Relaxed crystal structures

CuScTe2 (C2/m), relaxed in r2SCAN+rVV10:
{"group": "C2/m", "cell": {"a": 15.099, "b": 4.141, "c": 7.174, "beta": 116.93}, "sites": [["Cu", "4i", 0.0642, 0, 0.4122], ["Sc", "4i", 0.2606, 0, 0.2764], ["Te", "4i", 0.1276, 0, 0.8107], ["Te", "4i", 0.3795, 0, 0.7236]]}

YCuTe2 (C2/m), relaxed in r2SCAN+rVV10:
{"group": "C2/m", "cell": {"a": 15.577, "b": 4.299, "c": 7.394, "beta": 118.11}, "sites": [["Cu", "4i", 0.0749, 0, 0.4091], ["Y", "4i", 0.2577, 0, 0.2653], ["Te", "4i", 0.1183, 0, 0.7942], ["Te", "4i", 0.3841, 0, 0.7299]]}

Y2Te3 (Fddd), relaxed in r2SCAN+rVV10:
{"group": "Fddd", "origin": 2, "cell": {"a": 8.683, "b": 12.256, "c": 26.016}, "sites": [["Y", "16g", 0.125, 0.125, 0.042], ["Y", "16g", 0.125, 0.125, 0.3755], ["Te", "16e", 0.3774, 0.125, 0.125], ["Te", "32h", 0.1242, 0.3757, 0.2081]]}

SmAg3Te3 (R-3), relaxed in r2SCAN+rVV10:
{"group": "R-3", "cell": {"a": 7.785, "c": 21.989}, "sites": [["Ag", "18f", -0.0005, 0.3621, 0.1288], ["Sm", "6c", 0, 0, 0.3335], ["Te", "18f", 0.0009, 0.315, 0.9251]]}

YAgTe2 (C2/m), relaxed in r2SCAN+rVV10:
{"group": "C2/m", "cell": {"a": 16.283, "b": 4.425, "c": 7.582, "beta": 117.22}, "sites": [["Ag", "4i", 0.0616, 0, 0.4001], ["Y", "4i", 0.2609, 0, 0.2715], ["Te", "4i", 0.1312, 0, 0.8152], ["Te", "4i", 0.3723, 0, 0.7251]]}
